Relaxed point defects in TiPt2 (Immm)

Each is one defect in a periodic cell, named by the atoms that it adds and removes. Nearby atoms may have rearranged, and its site needn't be the most stable one. Unless it was free, the lattice is the bulk crystal's, which may come from another functional.

One Ti vacancy (Pt32Ti15), relaxed in r2SCAN:
47
Lattice="-5.6915 7.4518 0 -5.6915 -7.4518 0 5.6915 0 8.6301" pbc="T T T"
Ti -5.691 -3.656 0
Ti -2.846 -3.726 0
Ti -8.766 0 0
Ti -5.691 0 0
Ti -2.617 0 0
Ti -5.691 3.656 0
Ti -2.846 3.726 0
Pt -4.295 -5.56 1.376
Pt -1.396 -1.892 1.376
Pt -7.133 -1.828 1.373
Pt -4.249 -1.828 1.373
Pt -7.133 1.828 1.373
Pt -4.249 1.828 1.373
Pt -1.396 1.892 1.376
Pt -4.295 5.56 1.376
Pt -5.691 -3.682 2.936
Pt -2.846 -3.726 2.932
Pt -8.599 0 2.93
Pt -5.691 0 2.947
Pt -2.784 0 2.93
Pt 0 0 2.929
Pt -5.691 3.682 2.936
Pt -2.846 3.726 2.932
Ti -4.266 -5.588 4.304
Ti -1.425 -5.588 4.326
Ti -4.266 -1.864 4.326
Ti -1.425 -1.864 4.304
Ti -4.266 1.864 4.326
Ti -1.425 1.864 4.304
Ti -4.266 5.588 4.304
Ti -1.425 5.588 4.326
Pt -2.846 -3.726 5.698
Pt 0 -3.682 5.694
Pt -5.691 0 5.701
Pt -2.908 0 5.7
Pt 0 0 5.683
Pt 2.908 0 5.7
Pt -2.846 3.726 5.698
Pt 0 3.682 5.694
Pt -1.396 -5.56 7.254
Pt -4.295 -1.892 7.254
Pt -1.442 -1.828 7.257
Pt 1.442 -1.828 7.257
Pt -1.442 1.828 7.257
Pt 1.442 1.828 7.257
Pt -4.295 1.892 7.254
Pt -1.396 5.56 7.254
